Relaxed structures: P-3m1 CaO2H2(0001) on P-3m1 SrMg2N2(0001)

1 cell of CaO2H2(0001) on 1 of SrMg2N2(0001), with [1-210] along [11-20]; the film is strained by +0.8% and +0.8% in the plane and −0.6% along its normal. The learned potential PET-MAD placed the film on the substrate, for up to three pairs of terminations. DFT then relaxed up to 6 Å on each side of the interface, with the rest of the substrate held and the rest of the film rigid, and the same atoms of each slab alone.

The interface (4 Ca, 8 H, 6 Mg, 6 N, 8 O and 3 Sr atoms), relaxed in r2SCAN+rVV10:
35
Lattice="3.6027 0 0 -1.8013 3.12 0 0 0 50.4" pbc="T T F"
Mg 1.801 1.041 6.8
N 0 2.079 7.385
Sr 0.009 0.006 9.154
N 1.803 1.04 10.945
Mg 0 2.08 11.495
Mg 1.801 1.04 13.149
N 0 2.08 13.71
Sr 0 0 15.489
N 1.801 1.04 17.267
Mg 0 2.08 17.829
Mg 1.8 1.041 19.485
N 0.002 2.079 20.049
Sr 3.577 0.016 21.823
N 1.931 0.967 23.474
H 1.096 1.45 23.835
Mg -0.714 2.495 24.779
O 0.607 1.74 26.052
Ca 2.464 0.666 27.353
O -1.151 2.754 28.475
H -1.15 2.755 29.439
H 0.669 1.706 29.977
O 0.671 1.704 30.94
Ca 2.472 0.664 32.081
O -1.13 2.744 33.221
H -1.13 2.744 34.188
H 0.671 1.704 34.676
O 0.671 1.704 35.643
Ca 2.472 0.664 36.783
O -1.13 2.744 37.923
H -1.131 2.742 38.885
H 0.684 1.699 39.454
O 0.684 1.705 40.415
Ca 2.486 0.665 41.552
O -1.117 2.744 42.674
H -1.113 2.745 43.632

The strained slab of P-3m1 CaO2H2(0001) alone (4 Ca, 8 H and 8 O atoms), relaxed in r2SCAN+rVV10:
20
Lattice="3.6027 0 0 -1.8013 3.12 0 0 0 32" pbc="T T F"
H 0.735 1.614 6.821
O 0.733 1.617 7.779
Ca 2.535 0.577 8.902
O -1.067 2.658 10.034
H -1.071 2.656 10.998
H 0.73 1.616 11.545
O 0.731 1.619 12.508
Ca 2.532 0.579 13.648
O -1.07 2.659 14.789
H -1.07 2.659 15.756
H 0.731 1.619 16.244
O 0.731 1.619 17.211
Ca 2.532 0.579 18.351
O -1.07 2.659 19.491
H -1.071 2.656 20.453
H 0.744 1.613 21.022
O 0.744 1.62 21.983
Ca 2.546 0.579 23.12
O -1.057 2.659 24.242
H -1.053 2.66 25.2
